Relaxed structures from a DFT study of the gas-phase abstraction Ru(dmpd)2 + H → Ru(CH3C(CH2)CHC(CH2)CH2)(dmpd) + H2; dmpd: 2,4-dimethylpentadienyl

They can include metastable forms and fragments. Learned potentials proposed many of the starting structures.

The reactants' complex (14 C, 23 H and 1 Ru atoms, doublet), relaxed in ωB97X-D3(BJ):
38
pbc="F F F"
Ru -0.097 -0.1 -0.366
C -1.107 0.657 -2.144
H -1.096 1.74 -2.299
H -0.819 0.084 -3.023
C -2.085 0.164 -1.238
C -3.14 1.075 -0.659
H -4.035 1.062 -1.302
H -2.774 2.111 -0.618
H -3.439 0.769 0.355
C -2.026 -1.191 -0.786
H -2.784 -1.497 -0.058
C -0.956 -2.12 -1.005
C 0.189 -1.852 -1.788
H 0.146 -1.39 -2.769
H 1.012 -2.564 -1.674
C -1.014 -3.394 -0.188
H -1.641 -4.128 -0.72
H -0.017 -3.841 -0.073
H -1.448 -3.234 0.81
C -0.092 1.809 0.456
H -1.031 1.899 1.044
H -0.147 2.613 -0.301
C 1.076 2.052 1.375
C 1.185 3.386 2.068
H 0.291 3.572 2.688
H 2.074 3.45 2.714
H 1.231 4.202 1.327
C 1.957 1.061 1.546
H 2.84 1.174 2.187
C 1.779 -0.265 0.877
C 0.808 -1.159 1.334
H 0.917 -2.229 1.147
H 0.169 -0.875 2.178
C 3.005 -0.79 0.155
H 3.807 -0.967 0.893
H 2.798 -1.736 -0.362
H 3.377 -0.062 -0.58
H 1.087 0.512 -1.2
